Relaxed structures from a DFT study of a free-standing (10-10) film of 12 cation layers cut from α (corundum, R-3c) Al2O3; indexed on a 4.8 × 4.8 × 13.0 Å cell, with 2 H2O taken up on each face per 62 Å² cell

They can include metastable forms, forms that only their symmetry keeps from distorting, and reference structures, such as a clean host or a free molecule. Many lattices were held, and may come from another functional. Learned potentials proposed many of the starting structures, and made any amorphous part.

A film (48 Al, 8 H and 76 O atoms), relaxed in r2SCAN+rVV10:
132
Lattice="4.7496 0 0 0 12.9631 0 0 0 32.4" pbc="T T F"
H 0.859 11.996 6.998
H 3.504 8.891 7.122
O 1.785 11.928 7.257
O 2.59 8.951 7.434
H 4.146 2.96 7.465
O 1.854 5.738 7.81
O 3.9 3.334 8.314
Al 2.41 7.313 8.367
H 4.735 10.667 8.445
O 0.569 9.862 8.517
Al 2.281 10.529 8.473
O 3.721 11.867 8.587
Al 2.271 0.108 8.661
O 0.765 1.07 8.666
Al 2.515 4.418 8.705
O 4.115 7.428 8.767
O 3.271 1.116 9.848
Al 0.03 2.372 9.766
O 1.571 3.405 9.883
O 1.474 7.596 9.915
Al 4.71 8.877 9.894
O 1.566 11.859 9.857
Al 4.694 12.734 9.878
O 3.267 5.323 9.994
O 3.055 9.708 10.031
Al 4.695 6.358 10.075
O 0.731 1.114 11.169
Al 2.394 1.901 11.278
O 3.824 3.19 11.256
O 4.027 7.598 11.285
Al 2.359 8.427 11.334
O 0.892 9.708 11.316
Al 2.35 11.039 11.287
Al 2.391 4.556 11.356
O 0.767 5.435 11.427
O 3.991 11.905 11.403
O 1.65 3.24 12.518
Al 0.005 0.248 12.639
Al 4.743 4.059 12.643
O 3.082 9.736 12.575
O 3.317 5.387 12.715
Al 0.012 6.727 12.743
Al 4.734 10.568 12.67
O 1.439 11.886 12.665
O 3.099 1.077 12.768
O 1.657 7.561 12.813
O 0.743 5.395 13.943
O 4.019 11.884 13.929
O 0.921 1.087 14.025
Al 2.374 2.393 14.03
Al 2.373 12.716 14.028
O 4.023 3.235 14.137
Al 2.384 6.244 14.073
O 3.829 7.561 14.084
Al 2.369 8.891 14.063
O 0.718 9.724 14.165
O 3.102 1.079 15.286
O 1.644 7.562 15.327
Al 0 1.915 15.397
O 1.456 3.243 15.404
Al 0.002 4.558 15.417
Al 4.749 8.41 15.444
O 3.292 9.723 15.429
Al 4.748 11.045 15.41
O 3.106 5.401 15.548
O 1.647 11.883 15.52
O 4.017 3.241 16.66
O 0.727 9.722 16.689
Al 2.375 0.232 16.764
Al 2.372 4.084 16.791
O 0.917 5.399 16.803
Al 2.374 6.726 16.81
Al 2.375 10.56 16.8
O 3.832 11.882 16.781
O 0.729 1.08 16.881
O 4.022 7.563 16.922
O 1.655 11.882 18.045
O 3.295 1.08 18.123
Al 4.74 2.398 18.135
O 3.1 5.407 18.071
Al 0.004 12.715 18.148
Al 4.749 6.249 18.177
O 1.453 7.556 18.182
Al 0.001 8.889 18.18
O 1.631 3.247 18.264
O 3.106 9.722 18.28
O 0.716 1.081 19.395
O 4.024 7.565 19.44
Al 2.362 1.915 19.465
O 3.806 3.254 19.493
O 0.936 9.72 19.541
Al 2.389 11.04 19.541
Al 2.379 4.582 19.565
Al 2.37 8.395 19.567
O 4.042 11.87 19.64
O 0.722 5.401 19.689
O 1.607 3.208 20.78
O 3.132 9.704 20.805
Al 0.017 0.224 20.88
O 3.096 1.043 20.921
Al 4.731 4.083 20.853
Al 4.729 6.737 20.93
Al 0.025 10.567 20.916
O 1.481 11.9 20.895
O 3.297 5.449 20.952
O 1.643 7.527 21.038
Al 2.426 2.276 22.133
O 3.854 3.317 22.218
O 4.073 11.905 22.195
O 0.896 1.06 22.294
O 0.797 5.241 22.322
Al 2.427 8.867 22.324
O 0.803 9.739 22.342
Al 2.412 12.729 22.329
Al 2.342 6.27 22.44
O 3.85 7.523 22.357
O 3.009 1.196 23.436
Al 4.602 4.233 23.503
O 1.605 7.574 23.542
Al 0.101 8.534 23.544
O 3.406 9.725 23.62
H 2.413 10.906 23.744
Al 0.092 11.08 23.713
O 1.821 11.702 23.672
Al 4.697 1.351 23.85
O 3.216 5.313 23.893
O 0.509 2.923 24.411
H 2.965 5.685 24.741
O 4.657 12.722 24.799
O 0.593 9.696 24.95
H 1.527 9.626 25.182
H 0.652 12.618 25.402

A film (48 Al, 8 H and 76 O atoms), relaxed in r2SCAN+rVV10:
132
Lattice="4.7496 0 0 0 12.9631 0 0 0 32.2" pbc="T T F"
H 3.886 5.527 6.998
H 1.242 2.422 7.116
O 2.96 5.459 7.256
O 2.156 2.482 7.428
H 0.598 9.444 7.463
O 2.889 12.229 7.801
O 0.847 9.82 8.31
Al 2.336 0.841 8.358
H 0.01 4.198 8.444
O 4.176 3.393 8.514
Al 2.463 4.058 8.471
O 1.024 5.396 8.588
Al 2.475 6.599 8.663
O 3.981 7.56 8.67
Al 2.231 10.907 8.697
O 0.63 0.956 8.757
Al 4.716 8.864 9.765
O 3.271 1.125 9.905
Al 0.036 2.405 9.889
O 3.18 5.387 9.858
Al 0.051 6.262 9.881
O 1.475 7.605 9.851
O 3.175 9.897 9.877
O 1.69 3.236 10.027
O 1.477 11.811 9.986
Al 0.05 12.848 10.064
O 4.014 7.604 11.173
O 0.718 1.125 11.274
Al 2.386 1.955 11.325
O 3.853 3.237 11.313
Al 2.395 4.567 11.289
Al 2.35 8.388 11.282
O 0.921 9.678 11.253
Al 2.355 11.043 11.346
O 0.754 5.433 11.407
O 3.978 11.925 11.417
O 3.094 9.728 12.515
O 1.662 3.265 12.571
Al 4.739 6.738 12.645
Al 0.002 10.547 12.638
Al 4.732 0.252 12.731
Al 0.011 4.097 12.668
O 3.305 5.414 12.671
O 1.427 11.875 12.703
O 3.088 1.087 12.8
O 1.645 7.567 12.775
O 0.727 5.413 13.935
O 4.002 11.882 13.93
Al 2.373 6.244 14.039
O 3.824 7.574 14.034
Al 2.369 8.881 14.031
O 0.916 1.09 14.069
Al 2.375 2.419 14.056
O 0.72 9.722 14.136
Al 2.362 12.732 14.055
O 4.025 3.253 14.159
O 3.1 1.089 15.307
O 1.642 7.569 15.3
Al 4.744 1.938 15.423
O 1.453 3.256 15.425
Al 4.747 4.577 15.416
Al 4.743 8.403 15.412
O 3.288 9.727 15.401
Al 4.743 11.042 15.405
O 3.098 5.416 15.534
O 1.639 11.885 15.527
O 4.014 3.255 16.675
O 0.723 9.725 16.667
Al 2.369 0.239 16.779
Al 2.369 4.099 16.797
O 0.913 5.414 16.8
Al 2.369 6.737 16.789
Al 2.372 10.563 16.786
O 3.827 11.884 16.777
O 0.725 1.089 16.895
O 4.017 7.571 16.901
O 1.65 11.887 18.042
O 3.29 1.088 18.133
Al 4.737 2.409 18.147
O 3.096 5.418 18.065
Al 0 12.722 18.145
Al 4.745 6.26 18.17
O 1.449 7.567 18.167
Al 4.747 8.897 18.162
O 1.627 3.259 18.272
O 3.101 9.727 18.266
O 0.713 1.09 19.401
O 4.02 7.574 19.426
Al 2.358 1.926 19.471
O 3.802 3.266 19.499
O 0.93 9.727 19.53
Al 2.385 11.044 19.533
Al 2.377 4.594 19.563
Al 2.364 8.403 19.556
O 4.037 11.876 19.631
O 0.719 5.413 19.686
O 1.603 3.217 20.785
O 3.129 9.708 20.794
Al 0.011 0.223 20.876
O 3.093 1.053 20.928
Al 4.73 4.098 20.855
O 3.296 5.463 20.948
Al 4.725 6.753 20.919
Al 0.02 10.573 20.912
O 1.478 11.904 20.888
O 1.639 7.538 21.028
Al 2.424 2.294 22.138
O 3.851 3.331 22.216
O 4.064 11.905 22.174
O 0.896 1.053 22.296
O 0.801 5.245 22.323
O 3.849 7.536 22.35
Al 2.425 8.879 22.32
O 0.804 9.755 22.342
Al 2.411 12.737 22.312
Al 2.341 6.278 22.436
O 3.005 1.222 23.445
Al 4.606 4.235 23.504
O 1.605 7.582 23.531
Al 0.098 8.542 23.538
O 3.398 9.745 23.613
Al 0.088 11.084 23.73
O 1.801 11.749 23.686
Al 4.711 1.337 23.843
H 2.384 10.944 23.757
O 3.223 5.322 23.892
O 0.518 2.913 24.397
H 2.976 5.699 24.739
O 4.531 12.66 24.773
O 0.584 9.683 24.944
H 3.617 12.72 25.085
H 1.51 9.615 25.202

A film (48 Al, 8 H and 76 O atoms), relaxed in r2SCAN+rVV10:
132
Lattice="4.7496 0 0 0 12.9631 0 0 0 32.6" pbc="T T F"
H 1.724 8.988 7.003
H 0.849 11.981 7.222
O 1.782 11.91 7.455
O 2.468 8.884 7.607
H 4.162 2.961 7.664
O 1.865 5.72 7.996
O 3.909 3.33 8.513
Al 2.428 7.292 8.556
O 0.554 9.904 8.732
Al 2.283 10.526 8.692
H 4.712 10.7 8.66
O 3.719 11.881 8.785
Al 2.275 0.109 8.861
O 0.77 1.069 8.862
Al 2.523 4.41 8.903
O 4.116 7.447 8.97
O 3.275 1.12 10.047
Al 0.034 2.373 9.965
O 1.578 3.401 10.083
O 1.479 7.583 10.112
Al 4.713 8.877 10.075
O 1.572 11.867 10.062
Al 4.698 12.74 10.08
O 3.272 5.325 10.187
O 3.052 9.701 10.21
Al 4.699 6.366 10.272
O 0.733 1.116 11.367
Al 2.397 1.906 11.475
O 3.828 3.193 11.453
O 4.029 7.6 11.485
Al 2.358 8.419 11.525
O 0.895 9.706 11.509
Al 2.35 11.039 11.489
Al 2.394 4.56 11.552
O 0.768 5.434 11.624
O 3.993 11.903 11.599
O 1.654 3.241 12.715
Al 0.006 0.247 12.838
Al 4.746 4.061 12.84
O 3.083 9.736 12.764
O 3.319 5.388 12.912
Al 0.013 6.728 12.94
Al 4.736 10.566 12.863
O 1.439 11.886 12.864
O 3.101 1.077 12.964
O 1.659 7.561 13.01
O 0.745 5.396 14.141
O 4.019 11.884 14.124
O 0.922 1.087 14.222
Al 2.377 2.393 14.227
Al 2.374 12.717 14.224
O 4.025 3.236 14.334
Al 2.385 6.245 14.27
O 3.83 7.563 14.281
Al 2.37 8.891 14.256
O 0.72 9.724 14.359
O 3.103 1.08 15.482
O 1.645 7.564 15.523
Al 0.001 1.916 15.594
O 1.458 3.244 15.6
Al 0.003 4.559 15.614
Al 0 8.411 15.639
O 3.293 9.725 15.623
Al 0 11.046 15.605
O 3.107 5.403 15.744
O 1.648 11.884 15.716
O 4.018 3.242 16.856
O 0.728 9.724 16.883
Al 2.376 0.234 16.96
Al 2.373 4.085 16.986
O 0.918 5.401 17
Al 2.375 6.728 17.006
Al 2.377 10.561 16.995
O 3.833 11.883 16.977
O 0.731 1.081 17.076
O 4.023 7.565 17.117
O 1.656 11.884 18.24
O 3.296 1.082 18.319
Al 4.741 2.4 18.33
O 3.101 5.409 18.266
Al 0.006 12.717 18.344
Al 0 6.251 18.374
O 1.454 7.558 18.378
Al 0.002 8.891 18.375
O 1.632 3.248 18.459
O 3.107 9.724 18.475
O 0.717 1.083 19.589
O 4.025 7.568 19.636
Al 2.363 1.917 19.66
O 3.807 3.256 19.688
O 0.937 9.722 19.736
Al 2.39 11.042 19.736
Al 2.38 4.584 19.76
Al 2.371 8.397 19.762
O 4.042 11.872 19.835
O 0.723 5.403 19.885
O 1.608 3.211 20.975
Al 4.731 4.085 21.048
O 3.133 9.706 21.001
Al 0.018 0.226 21.075
O 3.097 1.045 21.115
O 3.298 5.452 21.147
Al 4.729 6.74 21.125
Al 0.026 10.57 21.111
O 1.481 11.902 21.09
O 1.644 7.529 21.233
Al 2.427 2.279 22.327
O 3.854 3.32 22.413
O 4.074 11.907 22.39
O 0.897 1.062 22.488
O 0.798 5.244 22.517
Al 2.428 8.869 22.52
O 0.804 9.741 22.537
Al 2.412 12.732 22.524
Al 2.342 6.272 22.635
O 3.851 7.525 22.553
O 3.009 1.198 23.63
Al 4.603 4.236 23.698
O 1.606 7.576 23.739
Al 0.102 8.536 23.739
O 3.407 9.728 23.815
H 2.413 10.909 23.94
Al 0.093 11.082 23.907
O 1.821 11.705 23.867
Al 4.697 1.353 24.043
O 3.217 5.315 24.087
O 0.511 2.924 24.604
H 2.966 5.689 24.935
O 4.656 12.724 24.992
O 0.594 9.699 25.145
H 1.527 9.629 25.377
H 0.651 12.62 25.597
